Relaxed point defects in CaHfO3 (Pnma)

Each is one defect in a periodic cell, named by the atoms that it adds and removes. Nearby atoms may have rearranged, and its site needn't be the most stable one. Unless it was free, the lattice is the bulk crystal's, which may come from another functional.

Ca in place of one O atom (Ca17Hf16O47, charge -3, atomic moments summing to 2.1 μB), loosely relaxed in r2SCAN:
80
Lattice="0 0 11.11 -5.7349 -7.9681 5.555 5.7349 -7.9681 5.555" pbc="T T T"
Ca -0.32 -2.035 2.84
O 1.132 -3.616 3.852
O -1.767 -3.623 4.502
O -0.265 -5.993 4.999
Hf 0.026 -8.009 5.633
Ca 3.013 -6.163 5.629
Hf -0.034 -4.009 5.579
Ca -2.599 -5.806 5.796
O 0.271 -2.043 6.123
O -4.045 -7.458 6.676
O 1.587 -4.584 6.68
O 1.59 -7.512 6.929
O 4.504 -7.699 7.161
O -1.212 -7.491 7.181
O -1.219 -4.309 7.204
O -2.621 -9.925 7.673
O 3.039 -10.032 7.863
Ca 0.144 -5.912 8.248
Hf -2.851 -7.965 8.308
Hf 2.741 -4.169 8.332
Ca -0.233 -10.056 8.385
Hf 2.849 -8.024 8.43
Ca -0.392 -2.143 8.383
O -3.008 -6.003 8.822
O 2.622 -6.088 9.053
O -4.579 -8.443 9.384
O 1.152 -11.628 9.46
O 1.207 -8.565 9.54
O 1.109 -3.596 9.455
O -1.712 -11.405 9.948
O 4.074 -8.501 10.041
O -1.704 -8.371 9.962
O -1.694 -3.51 10.04
O -0.224 -14.03 10.431
O -0.248 -5.956 10.539
Hf -0.097 -12.084 11.018
Ca 2.513 -10.065 11.104
Ca -3.123 -9.927 11.07
Hf -5.683 -8.018 11.1
Hf 0.012 -7.931 11.059
Ca -2.638 -5.995 11.115
Hf -0.027 -3.973 11.109
Ca 3.317 -5.867 11.249
O 0.094 -9.977 11.671
O 0.281 -2.01 11.711
O -3.914 -7.686 12.171
O 1.712 -4.402 12.215
O 1.471 -12.301 12.335
O 1.686 -7.506 12.297
O -1.403 -12.715 12.558
O -1.129 -7.451 12.767
O 4.695 -7.55 12.762
O -1.119 -4.357 12.838
O -2.729 -10.092 13.333
O 2.908 -9.857 13.385
Ca -0.543 -11.039 13.715
Ca 0.279 -14.141 13.85
Ca 0.476 -8.875 13.761
Hf -2.765 -8.062 13.892
Hf 3.062 -7.855 13.924
Ca 0.375 -5.774 13.861
Hf -2.861 -4.073 13.912
Hf 2.504 -11.858 14.17
O 2.787 -5.883 14.407
O -3.04 -6.067 14.519
O -4.424 -8.524 15.062
O -1.474 -8.563 15.42
O 1.594 -8.009 15.43
O 4.239 -8.509 15.466
O -1.727 -11.747 15.576
O -0.132 -14.044 16.17
Hf 0.242 -11.937 16.466
Ca -3.071 -10.081 16.482
Hf -5.647 -8.017 16.63
Ca 2.687 -9.827 16.669
O 0.307 -9.951 17.303
O 1.714 -12.519 17.882
O -1.138 -12.349 18.347
Ca 0.347 -13.906 19.269
Hf -2.805 -11.89 19.383

Hf in place of one O atom (Ca16Hf17O47, charge +2, atomic moments summing to 1.7 μB), loosely relaxed in r2SCAN:
80
Lattice="0 0 11.11 -5.7349 -7.9681 5.555 5.7349 -7.9681 5.555" pbc="T T T"
Ca -0.325 -2.025 2.829
O 1.128 -3.554 3.873
O -1.736 -3.576 4.494
O -0.11 -5.976 5.122
Hf -0.018 -3.922 5.518
Ca 3.209 -5.976 5.585
Ca -2.587 -5.977 5.654
O 0.189 -1.99 6.139
O 1.803 -7.677 6.584
O -4.044 -7.572 6.617
O 1.802 -4.274 6.585
O 4.603 -7.58 7.226
O -1.124 -7.438 7.295
O -1.125 -4.515 7.294
Ca 0.781 -5.977 7.614
O -2.601 -10.012 7.711
O 3.086 -9.976 7.8
Hf -3.066 -8.136 8.265
Hf 2.916 -8.012 8.348
Hf 2.829 -11.933 8.385
Ca -0.278 -9.905 8.419
Ca -0.278 -2.048 8.419
O 2.746 -5.976 8.787
Hf -1.412 -5.976 8.936
O 1.148 -11.482 9.463
O -4.622 -8.43 9.456
O 1.214 -8.385 9.486
O 1.214 -3.567 9.487
O -1.682 -8.197 9.892
O -1.683 -3.756 9.892
O -1.721 -11.499 9.982
O 4.041 -8.408 9.999
O -0.233 -13.944 10.546
O -0.261 -5.976 10.676
Ca 2.544 -9.916 11.002
Hf -0.032 -11.941 11.088
Ca -3.157 -9.974 11.093
Hf -0.002 -7.984 11.139
Hf 5.702 -7.961 11.146
Hf -0.002 -3.968 11.139
Ca 3.119 -5.976 11.158
Ca -2.664 -5.976 11.546
O 0.16 -9.951 11.661
O 0.159 -2.002 11.66
O 1.69 -12.351 12.172
O 1.677 -7.529 12.236
O 1.677 -4.422 12.236
O -4.088 -7.585 12.288
O -1.133 -12.34 12.78
O -1.192 -7.58 12.805
O 4.528 -7.496 12.758
O -1.192 -4.373 12.804
O 3.135 -9.908 13.266
O -2.65 -9.944 13.355
Ca 0.197 -13.944 13.837
Hf 2.669 -11.784 13.819
Ca 0.258 -5.976 13.845
Hf -2.82 -11.908 13.904
Ca -0.326 -9.928 13.939
Hf -2.906 -7.987 13.94
Hf 2.859 -7.943 13.884
Hf 2.859 -4.009 13.884
O -3.077 -5.976 14.423
O 2.646 -5.976 14.461
O 1.114 -11.489 15.012
O -4.588 -8.438 15.016
O 1.127 -8.398 14.981
O 4.014 -8.422 15.536
O -1.693 -11.512 15.554
O -1.737 -8.376 15.604
O -0.211 -13.944 16.117
Ca -3.192 -10.004 16.557
Ca 2.578 -9.947 16.648
Hf -0.018 -8.031 16.627
Hf 5.703 -7.979 16.642
Hf -0.033 -11.96 16.701
O 0.19 -9.962 17.249
O 1.647 -12.334 17.843
O -1.207 -12.424 18.313
Ca 0.245 -13.944 19.374

Hf in place of one O atom (Ca16Hf17O47, charge +4), loosely relaxed in r2SCAN:
80
Lattice="0 0 11.11 -5.7349 -7.9681 5.555 5.7349 -7.9681 5.555" pbc="T T T"
Ca -0.327 -2.015 2.813
O 1.111 -3.556 3.87
O -1.741 -3.612 4.509
O -0.088 -5.976 5.168
Hf -0.01 -3.92 5.494
Ca -2.61 -5.976 5.615
Ca 3.231 -5.977 5.591
O 0.169 -1.999 6.14
O 1.803 -7.71 6.579
O 1.803 -4.243 6.58
O -4.056 -7.553 6.655
O 4.6 -7.612 7.226
O -1.177 -7.342 7.368
O -1.176 -4.61 7.367
Ca 0.887 -5.977 7.55
O -2.623 -9.991 7.729
O 3.093 -9.99 7.815
Hf -3.088 -8.175 8.263
Hf 2.839 -11.948 8.377
Ca -0.23 -9.978 8.407
Hf 2.918 -8.031 8.359
Ca -0.232 -1.978 8.408
O 2.783 -5.977 8.755
Hf -1.307 -5.975 8.919
O 1.165 -11.515 9.476
O -4.612 -8.433 9.463
O 1.191 -8.396 9.464
O 1.192 -3.555 9.465
O -1.751 -7.918 9.893
O -1.748 -4.029 9.892
O -1.722 -11.476 9.98
O 4.032 -8.403 10.01
O -0.103 -5.976 10.539
O -0.237 -13.944 10.558
Ca 2.548 -9.93 10.985
Hf -0.038 -11.942 11.088
Ca -3.176 -9.984 11.127
Ca 3.101 -5.976 11.13
Hf 0.032 -7.97 11.156
Hf 5.69 -7.959 11.156
Hf 0.031 -3.982 11.156
Ca -2.697 -5.977 11.519
O 0.146 -9.936 11.628
O 0.145 -2.016 11.628
O 1.679 -12.367 12.208
O 1.676 -7.527 12.242
O 1.677 -4.422 12.241
O -4.088 -7.596 12.285
O -1.136 -12.309 12.78
O -1.191 -7.543 12.769
O 4.533 -7.524 12.782
O -1.191 -4.41 12.768
O 3.112 -9.929 13.284
O -2.642 -9.93 13.37
Ca 0.13 -13.945 13.827
Hf 2.646 -11.745 13.818
Hf -2.818 -11.89 13.914
Ca -0.328 -9.938 13.922
Hf -2.896 -7.973 13.932
Hf 2.862 -7.927 13.898
Ca 0.244 -5.977 13.875
Hf 2.862 -4.025 13.898
O -3.063 -5.976 14.402
O 2.641 -5.976 14.477
O 1.123 -11.487 15.019
O -4.571 -8.405 15.029
O 1.109 -8.395 14.977
O 4.012 -8.442 15.535
O -1.703 -11.52 15.565
O -1.742 -8.34 15.62
O -0.2 -13.945 16.127
Ca -3.186 -9.992 16.54
Hf -0.01 -8.033 16.603
Hf 5.697 -7.979 16.643
Hf -0.045 -11.962 16.711
Ca 2.56 -9.938 16.681
O 0.169 -9.954 17.249
O 1.647 -12.324 17.84
O -1.202 -12.396 18.337
Ca 0.251 -13.944 19.384

Hf in place of one O atom (Ca16Hf17O47, charge +6), loosely relaxed in r2SCAN:
80
Lattice="0 0 11.11 -5.7349 -7.9681 5.555 5.7349 -7.9681 5.555" pbc="T T T"
Hf 2.809 -3.936 2.795
Ca -0.37 -2.169 2.808
Hf -2.869 -4.08 2.851
O 1.125 -3.566 3.9
O -1.742 -3.602 4.502
O -0.282 -6.001 4.946
Ca 2.952 -6.201 5.509
Hf -0.001 -4.06 5.51
Ca -2.652 -5.843 5.686
Hf -0.083 -0.28 5.745
O 0.213 -2.113 6.259
O 1.774 -4.468 6.577
O 1.401 -7.482 6.782
O 4.073 -7.907 6.865
O -1.527 -7.523 7.043
O -4.613 -6.953 7.207
O -1.073 -4.504 7.224
O 2.856 -10.083 7.83
O -2.851 -9.83 7.884
Hf 2.806 -4.104 8.151
Hf 2.491 -8.174 8.294
Ca 0.079 -6.155 8.304
Hf -2.45 -3.676 8.334
Ca -0.447 -9.999 8.379
Hf -3.046 -7.88 8.404
Ca 4.947 -7.021 8.628
Ca 0.075 -1.901 8.608
O 2.76 -6.099 8.801
O -3.059 -5.715 8.952
O 0.879 -8.397 9.394
O 1.113 -11.629 9.47
O -4.755 -8.298 9.576
O 1.477 -3.607 9.593
O -1.735 -11.432 9.983
O 3.94 -8.431 9.965
O -1.898 -8.147 10.039
O -1.441 -3.259 9.951
O -0.312 -13.891 10.605
O -0.227 -5.918 10.606
Hf -0.111 -11.912 11.027
Ca 2.467 -10.011 11.032
Ca -3.137 -9.911 11.073
Hf -0.084 -7.938 11.134
Hf -0.043 -15.855 11.158
Ca 3.019 -5.988 11.157
Hf 0.057 -3.972 11.177
Ca -2.583 -6.115 11.255
O 0.08 -9.931 11.594
O 0.292 -1.917 11.717
O 1.634 -7.59 12.208
O 1.731 -4.363 12.245
O 1.751 -12.104 12.324
O -4.163 -7.7 12.381
O 4.49 -7.222 12.57
O -1.19 -7.565 12.819
O -1.148 -4.319 12.805
O -0.94 -12.431 13
O 3.327 -9.813 13.17
O -2.64 -10.08 13.366
Hf 2.935 -7.881 13.798
Ca 0.292 -5.978 13.805
Hf 0.841 -12.986 13.884
Ca -0.138 -9.711 13.85
Hf -2.836 -8.011 13.965
O 2.702 -5.911 14.362
O -3.04 -6.047 14.504
O 1.343 -11.355 14.974
O 1.319 -8.264 15.08
O -4.353 -8.351 15.324
O 4.253 -8.295 15.318
O -1.584 -8.707 15.445
O -0.348 -13.345 15.606
Ca 2.807 -9.702 16.604
Hf -0.107 -7.966 16.616
Ca -3.154 -9.978 16.676
Hf 0.235 -11.861 16.866
O 0.287 -9.923 17.227
O 1.696 -12.615 17.855
O -1.177 -12.138 18.245
Ca 0.225 -13.937 19.449

Hf in place of one O atom (Ca16Hf17O47, charge -2, atomic moments summing to 1.4 μB), loosely relaxed in r2SCAN:
80
Lattice="0 0 11.11 -5.7349 -7.9681 5.555 5.7349 -7.9681 5.555" pbc="T T T"
Hf -2.854 -3.979 2.796
Ca -0.278 -2.063 2.868
O 1.174 -3.636 3.894
O -1.705 -3.523 4.459
O -0.26 -5.987 5
Hf 0.005 -7.971 5.612
Hf -5.712 -7.936 5.579
Ca 3.069 -6.04 5.59
Hf -0.024 -4.014 5.59
Ca -2.608 -5.889 5.73
Hf 0.022 -0.105 5.671
O 0.297 -2.067 6.205
O 1.72 -7.57 6.716
O -4.023 -7.532 6.71
O 1.549 -4.557 6.734
O 4.572 -7.573 7.233
O -1.238 -4.443 7.171
O -1.101 -7.584 7.268
O -2.647 -9.96 7.644
O 3.095 -9.955 7.81
Hf -2.787 -8.03 8.329
Ca 0.241 -5.917 8.264
Hf 2.844 -3.996 8.291
Ca -0.242 -9.993 8.364
Hf 2.878 -7.96 8.373
Ca -0.312 -2.014 8.452
O -2.888 -6.067 8.837
O 2.63 -5.996 8.93
O 1.193 -11.501 9.41
O -4.497 -8.519 9.528
O 1.172 -8.388 9.451
O 1.138 -3.542 9.469
O -1.646 -11.382 9.812
O -1.687 -8.416 10.007
O 4.079 -8.4 10.03
O -1.738 -3.552 10.066
O -0.196 -13.96 10.47
O -0.223 -5.949 10.547
Hf -0.058 -11.977 11.013
Ca -3.064 -10.003 11.078
Ca 2.526 -10.026 11.112
Hf 0.012 -7.931 11.063
Hf -0.01 -3.961 11.125
Ca -2.593 -5.962 11.153
Ca 3.227 -5.917 11.179
O 0.138 -9.914 11.591
O 0.226 -1.979 11.688
O 1.657 -12.199 12.225
O -3.985 -7.549 12.247
O 1.703 -4.418 12.19
O -1.575 -12.346 12.341
O 1.699 -7.595 12.264
O -1.174 -7.458 12.767
O -1.111 -4.374 12.832
O 4.682 -7.661 12.912
O 3.162 -9.93 13.342
O -2.706 -9.92 13.394
Hf -0.01 -11.914 13.833
Ca -0.217 -9.303 13.843
Hf 2.934 -7.977 13.905
Hf -2.904 -7.924 13.924
Ca 0.357 -5.909 13.859
Hf 2.77 -11.954 13.998
Ca 0.421 -14.498 14.166
O 2.753 -5.95 14.382
O -3.096 -5.956 14.517
O -4.543 -8.422 15.05
O 1.26 -8.173 15.1
O -1.658 -11.682 15.501
O -1.668 -8.385 15.556
O 4.045 -8.376 15.606
O -0.183 -14.078 16.387
Ca -3.13 -10.02 16.489
Hf 0.12 -11.971 16.58
Ca 2.584 -9.883 16.635
O 0.255 -9.94 17.236
O 1.752 -12.392 17.808
O -1.185 -12.378 18.285
Ca 0.278 -13.875 19.275
Hf -2.826 -11.927 19.378

Hf in place of one O atom (Ca16Hf17O47, charge -4), loosely relaxed in r2SCAN:
80
Lattice="0 0 11.11 -5.7349 -7.9681 5.555 5.7349 -7.9681 5.555" pbc="T T T"
Hf -2.86 -3.99 2.81
Ca -0.278 -2.093 2.874
O 1.189 -3.637 3.914
O -1.669 -3.502 4.459
O -0.256 -5.991 5.011
Hf 0.011 -8.001 5.603
Ca 3.089 -6.028 5.603
Hf -0.015 -4.019 5.615
Hf 0.036 -0.113 5.68
Ca -2.584 -5.9 5.777
O 0.312 -2.074 6.226
O -4.022 -7.562 6.686
O 1.719 -7.557 6.701
O 1.571 -4.557 6.743
O 4.544 -7.556 7.203
O -1.2 -4.428 7.205
O -1.108 -7.6 7.255
O -2.657 -9.972 7.637
O 3.106 -9.955 7.818
Hf -2.807 -8.039 8.329
Ca 0.254 -5.935 8.258
Ca -0.254 -9.999 8.38
Hf 2.869 -7.961 8.362
Ca -0.337 -2.057 8.461
O -2.904 -6.08 8.784
O 2.59 -6.014 8.932
O 1.205 -11.473 9.401
O 1.14 -8.344 9.408
O -4.486 -8.567 9.545
O 1.155 -3.529 9.494
O -1.645 -11.38 9.814
O -1.71 -8.404 10.011
O 4.088 -8.376 10.021
O -1.695 -3.531 10.034
O -0.218 -13.962 10.427
O -0.251 -5.929 10.526
Hf -0.029 -11.982 11.033
Hf 0.019 -15.889 11.119
Ca -3.046 -10.036 11.098
Ca 2.521 -10.038 11.116
Hf -0.005 -7.91 11.053
Ca -2.649 -5.912 11.099
Hf -0.016 -3.958 11.118
Ca 3.243 -5.882 11.161
O 0.141 -9.881 11.494
O 0.215 -1.97 11.697
O 1.761 -12.114 12.092
O -3.972 -7.544 12.248
O 1.685 -4.44 12.215
O -1.583 -12.281 12.317
O 1.695 -7.582 12.255
O -1.181 -7.43 12.759
O 4.688 -7.676 12.925
O -1.098 -4.357 12.851
O 3.149 -9.913 13.343
O -2.718 -9.908 13.414
Hf -0.02 -11.968 13.84
Ca -0.183 -9.314 13.776
Hf -2.847 -11.973 13.879
Hf 2.937 -7.979 13.903
Hf -2.889 -7.924 13.925
Ca 0.359 -5.908 13.866
Hf 2.681 -11.958 14
Ca 0.381 -14.53 14.199
O 2.743 -5.953 14.398
O -3.082 -5.958 14.563
O -4.553 -8.42 15.039
O 1.254 -8.172 15.086
O -1.772 -11.73 15.631
O -1.666 -8.391 15.558
O 4.035 -8.385 15.605
O -0.158 -14.085 16.453
Hf 0.126 -11.972 16.533
Ca -3.151 -10.004 16.486
Ca 2.595 -9.933 16.628
O 0.286 -9.94 17.266
O 1.746 -12.415 17.865
O -1.168 -12.37 18.322
Ca 0.296 -13.872 19.237
Hf -2.812 -11.935 19.38

Hf in place of one O atom (Ca16Hf17O47, charge +3, atomic moments summing to 0.9 μB), loosely relaxed in r2SCAN:
80
Lattice="0 0 11.11 -5.7349 -7.9681 5.555 5.7349 -7.9681 5.555" pbc="T T T"
Ca -0.329 -2.035 2.818
O 1.127 -3.553 3.873
O -1.732 -3.586 4.495
O -0.098 -5.972 5.139
Hf -0.012 -3.922 5.51
Ca -2.609 -5.983 5.61
Ca 3.222 -5.977 5.578
O 0.186 -1.996 6.15
O 1.792 -7.669 6.6
O 1.809 -4.267 6.589
O -4.058 -7.549 6.665
O 4.601 -7.591 7.226
O -1.179 -7.351 7.316
O -1.149 -4.561 7.307
Ca 0.848 -5.956 7.626
O -2.608 -10.019 7.694
O 3.09 -9.976 7.81
Hf -3.084 -8.194 8.287
Hf 2.836 -11.932 8.382
Ca -0.263 -9.939 8.434
Hf 2.925 -8.014 8.356
Ca -0.262 -2.025 8.426
O 2.773 -5.974 8.791
Hf -1.411 -5.974 8.859
O 1.164 -11.497 9.479
O -4.623 -8.451 9.466
O 1.211 -8.382 9.48
O 1.209 -3.58 9.474
O -1.692 -8.219 9.88
O -1.708 -3.784 9.889
O -1.715 -11.513 9.977
O 4.041 -8.397 10.008
O -0.221 -13.947 10.554
O -0.322 -5.982 10.59
Ca 2.55 -9.908 10.985
Hf -0.026 -11.946 11.096
Ca -3.149 -9.991 11.112
Hf -0.003 -7.987 11.129
Hf 0 -3.977 11.128
Hf 5.701 -7.962 11.157
Ca 3.13 -5.979 11.154
Ca -2.681 -5.971 11.542
O 0.158 -2.013 11.644
O 0.167 -9.949 11.654
O 1.681 -12.391 12.216
O 1.663 -7.517 12.235
O 1.663 -4.443 12.233
O -4.082 -7.587 12.287
O -1.127 -12.331 12.786
O -1.197 -7.565 12.782
O 4.53 -7.498 12.766
O -1.196 -4.387 12.783
O 3.135 -9.902 13.252
O -2.64 -9.94 13.369
Ca 0.19 -13.949 13.826
Hf 2.653 -11.735 13.831
Ca 0.249 -5.978 13.849
Hf -2.801 -11.902 13.911
Ca -0.324 -9.919 13.933
Hf -2.9 -7.984 13.936
Hf 2.859 -7.932 13.882
Hf 2.856 -4.024 13.883
O -3.065 -5.974 14.397
O 2.639 -5.977 14.463
O 1.117 -11.469 15.023
O -4.574 -8.426 15.03
O 1.122 -8.394 14.987
O 4.013 -8.415 15.536
O -1.692 -11.51 15.563
O -1.738 -8.348 15.615
O -0.185 -13.941 16.123
Ca -3.19 -10.003 16.539
Hf -0.007 -8.021 16.62
Hf 5.704 -7.979 16.649
Hf -0.036 -11.953 16.71
Ca 2.582 -9.943 16.664
O 0.182 -9.948 17.263
O 1.653 -12.323 17.841
O -1.206 -12.419 18.319
Ca 0.248 -13.942 19.381

Hf in place of one O atom (Ca16Hf17O47, charge +1, atomic moments summing to 0.8 μB), loosely relaxed in r2SCAN:
80
Lattice="0 0 11.11 -5.7349 -7.9681 5.555 5.7349 -7.9681 5.555" pbc="T T T"
Ca -0.317 -2.03 2.818
O 1.137 -3.542 3.876
O -1.737 -3.564 4.493
O -0.112 -5.976 5.096
Hf -0.021 -3.927 5.521
Ca 3.2 -5.975 5.565
Ca -2.581 -5.978 5.671
O 0.197 -1.99 6.136
O 1.804 -7.663 6.59
O -4.041 -7.574 6.603
O 1.804 -4.287 6.59
O 4.608 -7.571 7.236
O -1.112 -7.445 7.275
O -1.114 -4.507 7.275
Ca 0.745 -5.975 7.649
O -2.579 -10.018 7.711
O 3.084 -9.969 7.795
Hf -3.063 -8.112 8.277
Hf 2.917 -8.006 8.349
Hf 2.833 -11.927 8.387
Ca -0.289 -9.904 8.42
Ca -0.289 -2.048 8.418
O 2.727 -5.976 8.814
Hf -1.414 -5.978 8.943
O 1.141 -11.488 9.458
O -4.637 -8.412 9.452
O 1.229 -8.41 9.487
O 1.229 -3.542 9.488
O -1.671 -8.307 9.895
O -1.673 -3.654 9.893
O -1.727 -11.529 9.989
O 4.037 -8.404 10.005
O -0.233 -13.944 10.544
O -0.307 -5.977 10.769
Ca 2.539 -9.911 11.018
Hf -0.027 -11.943 11.094
Ca -3.147 -9.985 11.082
Hf -0.022 -7.987 11.099
Hf 5.704 -7.962 11.145
Hf -0.022 -3.967 11.098
Ca 3.125 -5.976 11.175
Ca -2.67 -5.975 11.552
O 0.165 -9.961 11.666
O 0.162 -1.992 11.664
O 1.691 -12.356 12.159
O 1.68 -7.544 12.225
O 1.679 -4.407 12.225
O -4.091 -7.583 12.293
O -1.128 -12.348 12.791
O -1.194 -7.609 12.811
O 4.532 -7.488 12.758
O -1.195 -4.342 12.81
O 3.158 -9.9 13.265
O -2.651 -9.95 13.351
Ca 0.22 -13.944 13.845
Hf 2.67 -11.805 13.828
Ca 0.257 -5.976 13.797
Hf -2.818 -11.913 13.905
Ca -0.317 -9.923 13.928
Hf -2.902 -7.993 13.942
Hf 2.857 -7.951 13.872
Hf 2.857 -4.001 13.872
O -3.068 -5.976 14.42
O 2.631 -5.976 14.443
O 1.099 -11.507 15.009
O -4.595 -8.431 15.011
O 1.136 -8.41 14.984
O 4.008 -8.394 15.543
O -1.698 -11.514 15.561
O -1.737 -8.385 15.604
O -0.216 -13.944 16.119
Ca -3.198 -10.007 16.573
Ca 2.589 -9.938 16.635
Hf -0.019 -8.026 16.63
Hf 5.707 -7.978 16.648
Hf -0.032 -11.957 16.7
O 0.198 -9.961 17.247
O 1.644 -12.335 17.849
O -1.203 -12.432 18.312
Ca 0.25 -13.944 19.377

Hf in place of one O atom (Ca16Hf17O47, charge +5, atomic moments summing to 0.6 μB), loosely relaxed in r2SCAN:
80
Lattice="0 0 11.11 -5.7349 -7.9681 5.555 5.7349 -7.9681 5.555" pbc="T T T"
Ca -0.326 -1.998 2.816
O 1.108 -3.571 3.858
O -1.746 -3.62 4.521
O -0.112 -5.976 5.194
Hf -0.001 -3.916 5.482
Ca -2.609 -5.977 5.596
Ca 3.23 -5.977 5.621
O 0.165 -1.996 6.109
O 1.783 -7.7 6.582
O 1.783 -4.253 6.583
O -4.072 -7.512 6.704
O 4.574 -7.616 7.213
O -1.211 -7.342 7.415
O -1.211 -4.61 7.414
Ca 0.847 -5.977 7.558
O -2.614 -10.013 7.705
O 3.091 -9.989 7.821
Hf -3.058 -8.222 8.23
Hf 2.853 -11.939 8.387
Ca -0.172 -10.061 8.366
Hf 2.895 -8.026 8.355
Ca -0.173 -1.893 8.367
O 2.764 -5.976 8.74
Hf -1.33 -5.975 8.997
O 1.16 -8.428 9.449
O 1.161 -3.525 9.45
O 1.192 -11.539 9.508
O -4.585 -8.434 9.455
O -1.705 -11.45 9.965
O 4.026 -8.379 10
O -1.861 -7.753 9.955
O -1.859 -4.195 9.953
O 0.06 -5.976 10.398
O -0.239 -13.944 10.567
Ca 2.557 -9.915 10.959
Hf -0.043 -11.941 11.094
Ca -3.183 -9.98 11.138
Hf 5.698 -7.952 11.134
Ca 3.11 -5.976 11.114
Hf 0.057 -7.967 11.167
Hf 0.057 -3.985 11.167
O 0.156 -9.927 11.63
Ca -2.722 -5.977 11.624
O 0.155 -2.025 11.63
O 1.678 -7.519 12.24
O 1.679 -4.431 12.239
O 1.663 -12.409 12.258
O -4.109 -7.625 12.312
O -1.161 -12.304 12.768
O -1.182 -7.527 12.755
O 4.535 -7.521 12.77
O -1.182 -4.426 12.754
O 3.121 -9.907 13.259
O -2.645 -9.931 13.376
Ca 0.099 -13.944 13.792
Hf 2.677 -11.698 13.784
Hf -2.839 -11.894 13.91
Ca -0.327 -9.954 13.925
Hf -2.883 -7.981 13.942
Hf 2.875 -7.909 13.902
Ca 0.245 -5.977 13.9
Hf 2.875 -4.043 13.903
O -3.04 -5.976 14.367
O 2.65 -5.976 14.494
O 1.15 -11.486 15.01
O 1.107 -8.381 14.966
O -4.544 -8.382 15.063
O 4.029 -8.468 15.52
O -1.709 -11.542 15.555
O -1.747 -8.332 15.632
O -0.159 -13.944 16.102
Ca -3.177 -10.007 16.515
Hf -0.001 -8.036 16.592
Hf 5.692 -7.979 16.649
Hf -0.036 -11.968 16.688
Ca 2.552 -9.941 16.693
O 0.165 -9.957 17.218
O 1.627 -12.295 17.866
O -1.2 -12.399 18.325
Ca 0.254 -13.944 19.389

Hf in place of one O atom (Ca16Hf17O47, charge -1, atomic moments summing to 0.7 μB), loosely relaxed in r2SCAN:
80
Lattice="0 0 11.11 -5.7349 -7.9681 5.555 5.7349 -7.9681 5.555" pbc="T T T"
Hf -2.851 -3.974 2.802
Ca -0.279 -2.053 2.862
O 1.181 -3.641 3.89
O -1.714 -3.514 4.459
O -0.267 -5.979 5.003
Hf -5.713 -7.954 5.579
Hf 0.01 -7.947 5.626
Ca 3.05 -6.041 5.581
Hf -0.04 -4.002 5.58
Hf 0.026 -0.083 5.644
Ca -2.624 -5.899 5.721
O 0.292 -2.05 6.183
O -4.002 -7.561 6.707
O 1.72 -7.569 6.73
O 1.521 -4.551 6.739
O 4.591 -7.593 7.247
O -1.276 -4.435 7.156
O -1.079 -7.586 7.291
O -2.626 -9.967 7.636
O 3.081 -9.952 7.814
Hf -2.757 -8.051 8.332
Ca 0.222 -5.899 8.276
Hf 2.807 -3.986 8.275
Ca -0.213 -9.995 8.354
Hf 2.887 -7.949 8.382
Ca -0.303 -2.004 8.436
O -2.874 -6.078 8.857
O 2.637 -5.98 8.931
O 1.201 -11.503 9.446
O -4.498 -8.499 9.512
O 1.194 -8.42 9.488
O 1.122 -3.547 9.464
O -1.626 -11.393 9.792
O -1.669 -8.461 10.009
O 4.065 -8.403 10.042
O -1.755 -3.577 10.086
O -0.2 -13.967 10.495
O -0.214 -5.971 10.563
Hf -0.075 -11.982 11.011
Ca -3.068 -10.021 11.074
Ca 2.539 -9.986 11.095
Hf 0.009 -7.949 11.071
Hf -0.007 -3.97 11.132
Ca -2.58 -5.963 11.171
Ca 3.229 -5.952 11.186
O 0.154 -9.952 11.691
O 0.228 -1.992 11.685
O 1.708 -4.425 12.182
O -1.601 -12.345 12.341
O 1.559 -12.335 12.332
O 1.686 -7.61 12.282
O -4.004 -7.525 12.253
O -1.185 -7.457 12.764
O -1.114 -4.374 12.837
O 4.662 -7.625 12.87
O 3.163 -9.946 13.341
O -2.714 -9.915 13.393
Hf -0.034 -11.856 13.823
Ca -0.232 -9.219 13.894
Hf 2.939 -7.98 13.901
Hf -2.926 -7.912 13.924
Ca 0.362 -5.895 13.86
Hf 2.787 -11.959 14.017
Ca 0.504 -14.488 14.074
O 2.773 -5.95 14.372
O -3.111 -5.951 14.515
O -4.548 -8.426 15.048
O 1.278 -8.147 15.122
O -1.59 -11.651 15.414
O -1.673 -8.361 15.562
O 4.061 -8.388 15.591
O -0.184 -14.06 16.277
Ca -3.123 -10.013 16.486
Hf 0.14 -11.963 16.595
Ca 2.598 -9.864 16.645
O 0.249 -9.942 17.209
O 1.746 -12.387 17.812
O -1.192 -12.391 18.236
Ca 0.26 -13.874 19.3
Hf -2.824 -11.931 19.366
